Relaxed surfaces of NbS (P63/mmc)

Miller indices refer to the conventional cell with roughly a = 3.3 Å, c = 6.5 Å. A slab's termination, or an adsorbate's site, needn't be the most stable one. Unless it was free, the lattice is the bulk crystal's, which may come from another functional.

A (0001) slab with S beyond the crystal's formula (Nb4S5), relaxed in r2SCAN+rVV10:
9
Lattice="3.288 0 0 -1.644 2.8475 0 0 0 28.0162" pbc="T T F"
S 0 1.898 7.465
Nb 0 0 9.021
S 1.644 0.949 10.714
Nb 0 0 12.342
S 0 1.898 14.008
Nb 0 0 15.675
S 1.644 0.949 17.302
Nb 0 0 18.996
S 0 1.898 20.551
